Relaxed structures: AgCd2AlTe4

In AgCd2AlTe4, one Al atom in 4 was replaced by Co or Ge. All runs used one cell of 32 atoms, in which the atoms and the lattice relaxed.

AgCd2AlTe4 (I-42m), relaxed in r2SCAN+rVV10:
{"group": "I-42m", "cell": {"a": 6.434, "c": 12.516}, "sites": [["Ag", "2a", 0, 0, 0], ["Al", "2b", 0, 0, 0.5], ["Cd", "4d", 0, 0.5, 0.25], ["Te", "8i", 0.239, 0.239, 0.6175]]}

Co substituting for Al in AgCd2AlTe4 (I-42m), 1 in 4, spin-polarized, relaxed in r2SCAN:
{"group": "I-4m2", "cell": {"a": 9.087, "c": 25.301}, "sites": [["Ag", "4e", 0, 0, 0.249], ["Ag", "4f", 0, 0.5, 0.0029], ["Al", "2b", 0, 0, 0.5], ["Al", "2c", 0, 0.5, 0.25], ["Al", "2d", 0, 0.5, 0.75], ["Cd", "16j", 0.2467, 0.251, 0.1242], ["Co", "2a", 0, 0, 0], ["Te", "8i", 0, 0.2334, 0.0575], ["Te", "8i", 0, 0.2402, 0.5584], ["Te", "8i", 0, 0.2603, 0.3086], ["Te", "8i", 0, 0.2617, 0.8093]]}

Co substituting for Al in AgCd2AlTe4 (I-42m), 1 in 4, spin-polarized, relaxed in PBEsol:
{"group": "I-4m2", "cell": {"a": 8.965, "c": 25.062}, "sites": [["Ag", "4e", 0, 0, 0.2502], ["Ag", "4f", 0, 0.5, 0.0033], ["Al", "2b", 0, 0, 0.5], ["Al", "2c", 0, 0.5, 0.25], ["Al", "2d", 0, 0.5, 0.75], ["Cd", "16j", 0.2454, 0.2499, 0.1235], ["Co", "2a", 0, 0, 0], ["Te", "8i", 0, 0.2302, 0.0555], ["Te", "8i", 0, 0.2439, 0.5582], ["Te", "8i", 0, 0.2577, 0.8092], ["Te", "8i", 0, 0.2582, 0.3095]]}

Co substituting for Al in AgCd2AlTe4 (I-42m), 1 in 4, spin-polarized, relaxed in r2SCAN+rVV10:
{"group": "I-4m2", "cell": {"a": 9.032, "c": 25.152}, "sites": [["Ag", "4e", 0, 0, 0.249], ["Ag", "4f", 0, 0.5, 0.0029], ["Al", "2b", 0, 0, 0.5], ["Al", "2c", 0, 0.5, 0.25], ["Al", "2d", 0, 0.5, 0.75], ["Cd", "16j", 0.2466, 0.2511, 0.1241], ["Co", "2a", 0, 0, 0], ["Te", "8i", 0, 0.2336, 0.0573], ["Te", "8i", 0, 0.241, 0.5584], ["Te", "8i", 0, 0.2595, 0.3087], ["Te", "8i", 0, 0.2611, 0.8094]]}

Ge substituting for Al in AgCd2AlTe4 (I-42m), 1 in 4, relaxed in r2SCAN:
{"group": "I-4m2", "cell": {"a": 9.171, "c": 25.285}, "sites": [["Ag", "4e", 0, 0, 0.2477], ["Ag", "4f", 0, 0.5, 0.5009], ["Al", "2b", 0, 0, 0.5], ["Al", "2c", 0, 0.5, 0.25], ["Al", "2d", 0, 0.5, 0.75], ["Cd", "16j", 0.2473, 0.2487, 0.3742], ["Ge", "2a", 0, 0, 0], ["Te", "8i", 0, 0.2374, 0.559], ["Te", "8i", 0, 0.2487, 0.0605], ["Te", "8i", 0, 0.2595, 0.3071], ["Te", "8i", 0, 0.2633, 0.8095]]}

Ge substituting for Al in AgCd2AlTe4 (I-42m), 1 in 4, relaxed in PBEsol:
{"group": "I-4m2", "cell": {"a": 9.055, "c": 25.155}, "sites": [["Ag", "4e", 0, 0, 0.248], ["Ag", "4f", 0, 0.5, 0.5013], ["Al", "2b", 0, 0, 0.5], ["Al", "2c", 0, 0.5, 0.25], ["Al", "2d", 0, 0.5, 0.75], ["Cd", "16j", 0.2475, 0.2491, 0.3743], ["Ge", "2a", 0, 0, 0], ["Te", "8i", 0, 0.2405, 0.5591], ["Te", "8i", 0, 0.2514, 0.0603], ["Te", "8i", 0, 0.2566, 0.3072], ["Te", "8i", 0, 0.2599, 0.8094]]}

Ge substituting for Al in AgCd2AlTe4 (I-42m), 1 in 4, relaxed in r2SCAN+rVV10:
{"group": "I-4m2", "cell": {"a": 9.118, "c": 25.124}, "sites": [["Ag", "4e", 0, 0, 0.2475], ["Ag", "4f", 0, 0.5, 0.5015], ["Al", "2b", 0, 0, 0.5], ["Al", "2c", 0, 0.5, 0.25], ["Al", "2d", 0, 0.5, 0.75], ["Cd", "16j", 0.2472, 0.2491, 0.3743], ["Ge", "2a", 0, 0, 0], ["Te", "8i", 0, 0.2379, 0.5592], ["Te", "8i", 0, 0.2495, 0.0603], ["Te", "8i", 0, 0.2588, 0.3071], ["Te", "8i", 0, 0.2626, 0.8096]]}
